Relaxed crystal structures

Nb4CrSi3 (I4/mcm), relaxed in PBEsol:
{"group": "I4/mcm", "cell": {"a": 9.842, "c": 4.886}, "sites": [["Nb", "16k", 0.0815, 0.2203, 0], ["Cr", "4b", 0, 0.5, 0.25], ["Si", "4a", 0, 0, 0.25], ["Si", "8h", 0.1536, 0.6536, 0]]}

NbCoB2 (Pnma), no spin, relaxed in r2SCAN:
{"group": "Pnma", "cell": {"a": 5.912, "b": 3.155, "c": 8.133}, "sites": [["Nb", "4c", 0.1368, 0.25, 0.1322], ["Co", "4c", 0.4907, 0.25, 0.8874], ["B", "4c", 0.1649, 0.25, 0.8285], ["B", "4c", 0.2301, 0.25, 0.4234]]}

NbCoB2 (Pnma), relaxed in PBEsol:
{"group": "Pnma", "cell": {"a": 5.893, "b": 3.142, "c": 8.099}, "sites": [["Nb", "4c", 0.1372, 0.25, 0.1324], ["Co", "4c", 0.4908, 0.25, 0.8873], ["B", "4c", 0.1644, 0.25, 0.8287], ["B", "4c", 0.2317, 0.25, 0.4235]]}
